Relaxed structures from a DFT study of gaseous BaMe2; name: dimethylbarium

They can include metastable forms and fragments. An ion may have rearranged or come apart. Learned potentials proposed many of the starting structures.

The neutral form of BaMe2 (1 Ba, 2 C and 6 H atoms, singlet), relaxed in ωB97X-D3(BJ):
9
pbc="F F F"
Ba -1.141 -0.833 -0.446
C 0.16 0.842 -2.005
H 0.973 1.34 -1.453
H 0.639 0.37 -2.878
H -0.461 1.655 -2.416
C -0.17 -0.85 2.001
H -0.893 -0.547 2.776
H 0.218 -1.828 2.329
H 0.675 -0.149 2.093

The cation of BaMe2 (1 Ba, 2 C and 6 H atoms, charge +1, doublet), relaxed in ωB97X-D3(BJ):
9
pbc="F F F"
Ba -1.062 -1.437 -0.802
C 0.151 0.577 -1.627
H 1.231 0.567 -1.421
H 0.06 0.671 -2.72
H -0.225 1.526 -1.218
C -0.075 -0.517 1.884
H -0.988 -0.319 2.436
H 0.561 -1.333 2.212
H 0.347 0.265 1.257

The anion of BaMe2 (1 Ba, 2 C and 6 H atoms, charge -1, doublet), relaxed in ωB97X-D3(BJ):
9
pbc="F F F"
Ba -1.16 -0.818 -0.554
C 0.297 0.954 -1.99
H 1.094 1.452 -1.414
H 0.794 0.486 -2.858
H -0.328 1.763 -2.409
C -0.273 -0.938 2
H -1.067 -0.7 2.73
H 0.081 -1.948 2.27
H 0.562 -0.253 2.224
